Relaxed structures: Cmcm HfGe2(010) on Fm-3m Cu(111)

6 cells of HfGe2(010) on 15 of Cu(111), with [001] along [10-1]; the film is strained by +1.4% and −3.6% in the plane and +1.1% along its normal. The learned potential PET-MAD placed the film on the substrate, for up to three pairs of terminations. DFT then relaxed up to 6 Å on each side of the interface, with the rest of the substrate held and the rest of the film rigid, and the same atoms of each slab alone.

The interface (90 Cu, 48 Ge and 24 Hf atoms), relaxed in r2SCAN+rVV10:
162
Lattice="-7.5718 0 0 3.7859 -10.929 0 0 0 38.4" pbc="T T F"
Cu -2.523 -10.205 6.579
Cu 0.001 -10.205 6.579
Cu 2.524 -10.205 6.579
Cu -3.785 -8.019 6.579
Cu -1.261 -8.019 6.579
Cu 1.262 -8.019 6.579
Cu -5.047 -5.834 6.579
Cu -2.523 -5.834 6.579
Cu 0.001 -5.834 6.579
Cu -3.785 -3.648 6.579
Cu -1.261 -3.648 6.579
Cu 1.262 -3.648 6.579
Cu -5.047 -1.462 6.579
Cu -2.523 -1.462 6.579
Cu 0.001 -1.462 6.579
Cu -3.786 -9.477 8.606
Cu -1.262 -9.477 8.606
Cu 1.262 -9.477 8.606
Cu -2.524 -7.291 8.606
Cu 0 -7.291 8.606
Cu 2.524 -7.291 8.606
Cu -3.786 -5.106 8.606
Cu -1.262 -5.106 8.606
Cu 1.262 -5.106 8.606
Cu -5.048 -2.92 8.606
Cu -2.524 -2.92 8.606
Cu 0 -2.92 8.606
Cu -6.31 -0.734 8.606
Cu -3.786 -0.734 8.606
Cu -1.262 -0.734 8.606
Cu -3.781 -10.927 10.639
Cu -1.257 -10.927 10.639
Cu 1.267 -10.927 10.639
Cu -2.519 -8.741 10.639
Cu 0.005 -8.741 10.639
Cu 2.529 -8.741 10.639
Cu -3.781 -6.555 10.639
Cu -1.257 -6.555 10.639
Cu 1.267 -6.555 10.639
Cu -5.043 -4.369 10.639
Cu -2.519 -4.369 10.639
Cu 0.005 -4.369 10.639
Cu -6.305 -2.184 10.639
Cu -3.781 -2.184 10.639
Cu -1.257 -2.184 10.639
Cu -2.52 -10.218 12.685
Cu -0.001 -10.223 12.682
Cu 2.536 -10.222 12.68
Cu -3.784 -8.027 12.7
Cu -1.252 -8.028 12.701
Cu 1.266 -8.03 12.701
Cu -5.031 -5.856 12.676
Cu -2.519 -5.853 12.689
Cu -0.006 -5.859 12.676
Cu -3.781 -3.659 12.7
Cu -1.258 -3.66 12.699
Cu 1.266 -3.662 12.687
Cu -5.034 -1.476 12.677
Cu -2.518 -1.479 12.694
Cu -0.002 -1.479 12.678
Cu -3.762 -9.495 14.732
Cu -1.27 -9.498 14.73
Cu 1.272 -9.542 14.71
Cu 1.269 -5.183 14.664
Cu -3.76 -5.146 14.725
Cu -1.267 -5.145 14.722
Cu -6.301 -0.793 14.703
Cu -3.773 -0.789 14.736
Cu -1.256 -0.786 14.736
Cu -2.514 -7.332 14.785
Cu 0.026 -7.329 14.79
Cu 2.517 -7.325 14.787
Cu -2.513 -2.951 14.79
Cu -5.051 -2.93 14.755
Cu 0.021 -2.93 14.755
Cu -5.103 -4.44 16.641
Cu 0.065 -4.436 16.645
Cu -7.527 -0.058 16.689
Cu -5.081 -0.061 16.688
Cu 0 -8.855 16.763
Cu 2.525 -8.851 16.767
Cu -3.841 -6.602 16.81
Cu -1.198 -6.598 16.805
Cu -2.518 -4.432 16.841
Cu -2.521 -0.186 16.793
Cu -3.828 -2.297 16.906
Cu -1.212 -2.294 16.907
Cu -2.52 -8.79 16.96
Cu 1.263 -6.617 17.12
Cu -6.306 -2.233 17.172
Ge 1.264 -9.685 18.802
Ge -2.526 -6.095 18.835
Hf -4.44 -4.296 19.134
Hf -0.615 -4.297 19.139
Hf -4.406 -7.905 19.247
Hf -0.641 -7.904 19.234
Hf -4.408 -0.595 19.167
Hf -0.636 -0.598 19.163
Ge -2.525 -2.457 19.291
Ge -6.31 -2.44 19.654
Ge -2.525 -9.711 19.782
Ge 1.265 -6.116 19.775
Ge -0.527 -9.742 21.404
Ge 3.055 -9.736 21.411
Ge -4.322 -6.087 21.406
Ge -0.728 -6.08 21.399
Ge -4.428 -2.454 21.431
Ge -0.619 -2.45 21.432
Hf -2.521 -7.973 22.236
Hf 1.261 -7.849 22.239
Hf 1.263 -4.297 22.232
Hf -2.523 -4.235 22.213
Hf -2.524 -0.667 22.213
Hf -6.311 -0.604 22.228
Ge -2.524 -9.737 24.403
Ge 1.262 -9.737 24.403
Ge -4.416 -7.915 24.388
Ge -0.631 -7.915 24.388
Ge -2.524 -6.094 24.403
Ge 1.262 -6.094 24.403
Ge -4.416 -4.272 24.388
Ge -0.631 -4.272 24.388
Ge -6.31 -2.451 24.403
Ge -2.524 -2.451 24.403
Ge -4.417 -0.629 24.388
Ge -0.631 -0.629 24.388
Hf -0.631 -9.737 26.562
Hf 3.155 -9.737 26.562
Hf -4.417 -6.094 26.562
Hf -0.631 -6.094 26.562
Hf -4.417 -2.451 26.562
Hf -0.631 -2.451 26.562
Ge -2.524 -7.915 27.294
Ge 1.262 -7.915 27.294
Ge -2.524 -4.272 27.294
Ge 1.262 -4.272 27.294
Ge -6.309 -0.629 27.294
Ge -2.524 -0.629 27.294
Ge -4.42 -7.917 29.161
Ge -0.634 -7.917 29.161
Ge -4.42 -4.274 29.161
Ge -0.634 -4.274 29.161
Ge -4.42 -0.631 29.161
Ge -0.634 -0.631 29.161
Hf -2.527 -9.739 29.592
Hf 1.259 -9.739 29.592
Hf -2.527 -6.096 29.592
Hf 1.259 -6.096 29.592
Hf -6.312 -2.453 29.592
Hf -2.527 -2.453 29.592
Ge -0.634 -9.735 31.901
Ge 3.152 -9.735 31.901
Ge -2.524 -7.91 31.877
Ge 1.262 -7.91 31.877
Ge -4.42 -6.092 31.901
Ge -0.634 -6.092 31.901
Ge -2.524 -4.268 31.877
Ge 1.262 -4.268 31.877
Ge -4.42 -2.449 31.901
Ge -0.634 -2.449 31.901
Ge -6.31 -0.625 31.877
Ge -2.524 -0.625 31.877

The strained slab of Cmcm HfGe2(010) alone (48 Ge and 24 Hf atoms), relaxed in r2SCAN+rVV10:
72
Lattice="-7.5718 0 0 3.7859 -10.929 0 0 0 25.6" pbc="T T F"
Ge -2.533 -9.842 5.585
Ge 1.253 -6.196 5.606
Ge -2.533 -2.549 5.587
Hf -4.423 -8.02 6.385
Hf -0.643 -8.021 6.368
Hf -4.423 -4.371 6.368
Hf -0.642 -4.371 6.385
Hf -4.426 -0.731 6.381
Hf -0.64 -0.731 6.365
Ge 1.253 -9.839 6.926
Ge -2.533 -6.196 6.926
Ge -6.319 -2.552 6.926
Ge -0.783 -9.84 8.487
Ge 3.289 -9.839 8.487
Ge -4.569 -6.196 8.486
Ge -0.497 -6.195 8.486
Ge -4.283 -2.551 8.487
Ge -0.783 -2.552 8.487
Hf 1.249 -8.112 9.379
Hf -2.528 -7.922 9.379
Hf -2.537 -4.469 9.379
Hf 1.257 -4.279 9.379
Hf -6.323 -0.826 9.38
Hf -2.529 -0.636 9.38
Ge -4.426 -8.017 11.538
Ge -0.64 -8.017 11.538
Ge -4.426 -4.374 11.538
Ge -0.64 -4.374 11.538
Ge -4.426 -0.731 11.538
Ge -0.64 -0.731 11.538
Ge -2.533 -9.838 11.553
Ge 1.253 -9.838 11.553
Ge -2.533 -6.196 11.553
Ge 1.253 -6.196 11.553
Ge -6.319 -2.553 11.553
Ge -2.533 -2.553 11.553
Hf -0.64 -9.838 13.712
Hf 3.146 -9.838 13.712
Hf -4.426 -6.195 13.712
Hf -0.64 -6.195 13.712
Hf -4.426 -2.552 13.712
Hf -0.64 -2.552 13.712
Ge -2.533 -8.016 14.444
Ge 1.253 -8.016 14.444
Ge -2.533 -4.373 14.444
Ge 1.253 -4.373 14.444
Ge -6.319 -0.73 14.444
Ge -2.533 -0.73 14.444
Ge -4.429 -8.019 16.311
Ge -0.643 -8.019 16.311
Ge -4.429 -4.376 16.311
Ge -0.643 -4.376 16.311
Ge -4.429 -0.733 16.311
Ge -0.643 -0.733 16.311
Hf -2.536 -9.841 16.742
Hf 1.25 -9.841 16.742
Hf -2.536 -6.198 16.742
Hf 1.25 -6.198 16.742
Hf -6.322 -2.555 16.742
Hf -2.536 -2.555 16.742
Ge -2.534 -8.012 19.027
Ge 1.252 -8.012 19.027
Ge -2.534 -4.369 19.027
Ge 1.252 -4.369 19.027
Ge -6.319 -0.726 19.027
Ge -2.534 -0.726 19.027
Ge -0.644 -9.837 19.051
Ge 3.142 -9.837 19.051
Ge -4.429 -6.194 19.051
Ge -0.643 -6.194 19.051
Ge -4.429 -2.551 19.051
Ge -0.643 -2.551 19.051

The interface (90 Cu, 48 Ge and 24 Hf atoms), relaxed in r2SCAN+rVV10:
162
Lattice="-7.5718 0 0 3.7859 -10.929 0 0 0 38.4" pbc="T T F"
Cu -2.523 -10.205 6.741
Cu 0.001 -10.205 6.741
Cu 2.524 -10.205 6.741
Cu -3.785 -8.019 6.741
Cu -1.261 -8.019 6.741
Cu 1.262 -8.019 6.741
Cu -5.047 -5.834 6.741
Cu -2.523 -5.834 6.741
Cu 0.001 -5.834 6.741
Cu -3.785 -3.648 6.741
Cu -1.261 -3.648 6.741
Cu 1.262 -3.648 6.741
Cu -5.047 -1.462 6.741
Cu -2.523 -1.462 6.741
Cu 0.001 -1.462 6.741
Cu -3.786 -9.477 8.768
Cu -1.262 -9.477 8.768
Cu 1.262 -9.477 8.768
Cu -2.524 -7.291 8.768
Cu 0 -7.291 8.768
Cu 2.524 -7.291 8.768
Cu -3.786 -5.106 8.768
Cu -1.262 -5.106 8.768
Cu 1.262 -5.106 8.768
Cu -5.048 -2.92 8.768
Cu -2.524 -2.92 8.768
Cu 0 -2.92 8.768
Cu -6.31 -0.734 8.768
Cu -3.786 -0.734 8.768
Cu -1.262 -0.734 8.768
Cu -3.781 -10.927 10.801
Cu -1.257 -10.927 10.801
Cu 1.267 -10.927 10.801
Cu -2.519 -8.741 10.801
Cu 0.005 -8.741 10.801
Cu 2.529 -8.741 10.801
Cu -3.781 -6.555 10.801
Cu -1.257 -6.555 10.801
Cu 1.267 -6.555 10.801
Cu -5.043 -4.369 10.801
Cu -2.519 -4.369 10.801
Cu 0.005 -4.369 10.801
Cu -6.305 -2.184 10.801
Cu -3.781 -2.184 10.801
Cu -1.257 -2.184 10.801
Cu -2.519 -10.211 12.841
Cu 0.004 -10.211 12.844
Cu 2.531 -10.214 12.839
Cu 0.004 -5.83 12.839
Cu -6.299 -3.652 12.836
Cu -1.262 -3.659 12.845
Cu -5.041 -1.467 12.849
Cu 0.006 -1.467 12.837
Cu -3.777 -8.027 12.864
Cu -1.263 -8.018 12.86
Cu 1.27 -8.019 12.85
Cu -5.035 -5.844 12.854
Cu -2.526 -5.844 12.866
Cu -3.779 -3.665 12.862
Cu -2.519 -1.472 12.855
Cu -3.769 -9.518 14.901
Cu -1.25 -9.505 14.889
Cu 1.284 -9.493 14.873
Cu -5.013 -7.316 14.929
Cu 0.015 -7.289 14.887
Cu -1.259 -5.143 14.899
Cu 1.291 -5.12 14.874
Cu -2.51 -2.957 14.917
Cu -5.019 -2.943 14.9
Cu 0.013 -2.944 14.864
Cu -6.293 -0.756 14.896
Cu -3.768 -0.759 14.905
Cu -1.239 -0.764 14.895
Cu -2.519 -7.318 14.965
Cu -3.772 -5.158 14.959
Cu 0.025 -8.757 16.86
Cu 1.296 -6.577 16.908
Cu 0.016 -4.422 16.861
Cu -6.3 -2.24 16.912
Cu -1.234 -2.222 16.949
Cu -2.5 -0.005 16.904
Cu -2.511 -8.815 16.985
Cu 2.544 -8.791 16.952
Cu -1.236 -6.599 17.008
Cu -5.029 -4.371 16.963
Cu -2.508 -4.387 16.989
Cu -3.748 -2.193 16.988
Cu -7.545 -0.06 16.99
Cu -5.014 -0.037 16.962
Cu -3.772 -6.59 17.229
Ge -2.144 -2.951 19.147
Ge -0.208 -1.202 19.13
Ge -4.001 -1.074 19.136
Ge -2.146 -10.254 19.154
Ge 1.704 -10.2 19.166
Ge -3.979 -8.398 19.17
Ge -0.228 -8.393 19.186
Ge -3.987 -4.813 19.174
Ge -0.229 -4.815 19.186
Ge -5.861 -3.007 19.162
Ge -2.102 -6.603 19.286
Ge 1.679 -6.606 19.277
Hf -5.89 -1.147 21.348
Hf -2.106 -1.132 21.345
Hf -2.119 -8.445 21.39
Hf 1.694 -8.433 21.395
Hf -5.877 -4.771 21.399
Hf -2.116 -4.76 21.39
Ge -3.998 -10.269 22.106
Ge -0.212 -10.254 22.096
Ge -3.994 -6.602 22.12
Ge -0.214 -6.603 22.098
Ge -0.212 -2.951 22.097
Ge -3.995 -2.939 22.108
Ge -2.103 -10.245 23.882
Ge 1.683 -10.245 23.882
Ge -2.103 -6.602 23.882
Ge 1.683 -6.602 23.882
Ge -5.889 -2.959 23.882
Ge -2.103 -2.959 23.882
Hf -3.996 -8.424 24.613
Hf -0.21 -8.424 24.613
Hf -3.996 -4.781 24.613
Hf -0.21 -4.781 24.613
Hf -3.996 -1.138 24.613
Hf -0.21 -1.138 24.613
Ge -3.996 -10.245 26.786
Ge -0.21 -10.245 26.786
Ge -2.103 -8.424 26.772
Ge 1.683 -8.424 26.772
Ge -3.996 -6.602 26.786
Ge -0.21 -6.602 26.786
Ge -5.889 -4.781 26.772
Ge -2.103 -4.781 26.772
Ge -3.996 -2.959 26.786
Ge -0.21 -2.959 26.786
Ge -5.889 -1.138 26.772
Ge -2.103 -1.138 26.772
Hf -2.102 -10.248 28.94
Hf 1.684 -10.248 28.94
Hf -2.102 -6.605 28.94
Hf 1.683 -6.605 28.94
Hf -5.888 -2.962 28.94
Hf -2.102 -2.962 28.94
Ge -3.997 -8.426 29.656
Ge -0.211 -8.426 29.656
Ge -3.997 -4.783 29.656
Ge -0.211 -4.783 29.656
Ge -3.997 -1.14 29.656
Ge -0.211 -1.14 29.656
Hf -3.997 -10.247 31.659
Hf -0.211 -10.247 31.659
Hf -3.997 -6.604 31.659
Hf -0.211 -6.604 31.659
Hf -3.997 -2.961 31.659
Hf -0.211 -2.961 31.659
Ge -2.101 -8.427 31.774
Ge 1.685 -8.427 31.774
Ge -5.887 -4.784 31.774
Ge -2.101 -4.784 31.774
Ge -5.887 -1.141 31.774
Ge -2.101 -1.141 31.774

The strained slab of Cmcm HfGe2(010) alone (48 Ge and 24 Hf atoms), relaxed in r2SCAN+rVV10:
72
Lattice="-7.5718 0 0 3.7859 -10.929 0 0 0 25.6" pbc="T T F"
Ge -3.979 -8.423 6.38
Ge -0.193 -8.424 6.386
Ge -3.978 -4.782 6.384
Ge -0.193 -4.783 6.387
Ge -3.979 -1.138 6.391
Ge -0.193 -1.139 6.386
Ge -2.086 -10.245 6.539
Ge 1.7 -10.246 6.54
Ge -2.086 -6.602 6.542
Ge 1.7 -6.603 6.541
Ge -5.872 -2.96 6.535
Ge -2.086 -2.96 6.541
Hf -2.085 -8.425 8.815
Hf 1.701 -8.425 8.815
Hf -5.871 -4.782 8.815
Hf -2.085 -4.781 8.816
Hf -5.871 -1.139 8.815
Hf -2.085 -1.139 8.817
Ge -3.978 -10.246 9.286
Ge -0.192 -10.246 9.287
Ge -3.978 -6.603 9.286
Ge -0.192 -6.603 9.287
Ge -3.978 -2.96 9.287
Ge -0.192 -2.96 9.287
Ge -2.084 -10.246 11.167
Ge 1.701 -10.246 11.167
Ge -2.084 -6.603 11.167
Ge 1.701 -6.603 11.167
Ge -5.87 -2.96 11.167
Ge -2.084 -2.96 11.167
Hf -3.977 -8.425 11.897
Hf -0.192 -8.425 11.897
Hf -3.978 -4.782 11.897
Hf -0.192 -4.782 11.897
Hf -3.977 -1.139 11.897
Hf -0.192 -1.139 11.897
Ge -3.977 -10.247 14.071
Ge -0.192 -10.247 14.071
Ge -2.084 -8.425 14.057
Ge 1.702 -8.425 14.057
Ge -3.977 -6.604 14.071
Ge -0.191 -6.604 14.071
Ge -5.87 -4.782 14.057
Ge -2.084 -4.782 14.057
Ge -3.977 -2.961 14.071
Ge -0.192 -2.961 14.071
Ge -5.87 -1.139 14.057
Ge -2.084 -1.139 14.057
Hf -2.084 -10.249 16.225
Hf 1.702 -10.249 16.225
Hf -2.084 -6.606 16.225
Hf 1.702 -6.606 16.225
Hf -5.87 -2.964 16.225
Hf -2.084 -2.964 16.225
Ge -3.978 -8.427 16.941
Ge -0.192 -8.427 16.941
Ge -3.978 -4.784 16.941
Ge -0.192 -4.784 16.941
Ge -3.978 -1.141 16.941
Ge -0.192 -1.141 16.941
Hf -3.978 -10.248 18.943
Hf -0.192 -10.248 18.943
Hf -3.978 -6.605 18.943
Hf -0.192 -6.605 18.943
Hf -3.978 -2.962 18.943
Hf -0.192 -2.962 18.943
Ge -2.083 -8.428 19.059
Ge 1.703 -8.428 19.059
Ge -5.868 -4.785 19.059
Ge -2.083 -4.785 19.059
Ge -5.868 -1.142 19.059
Ge -2.083 -1.142 19.059
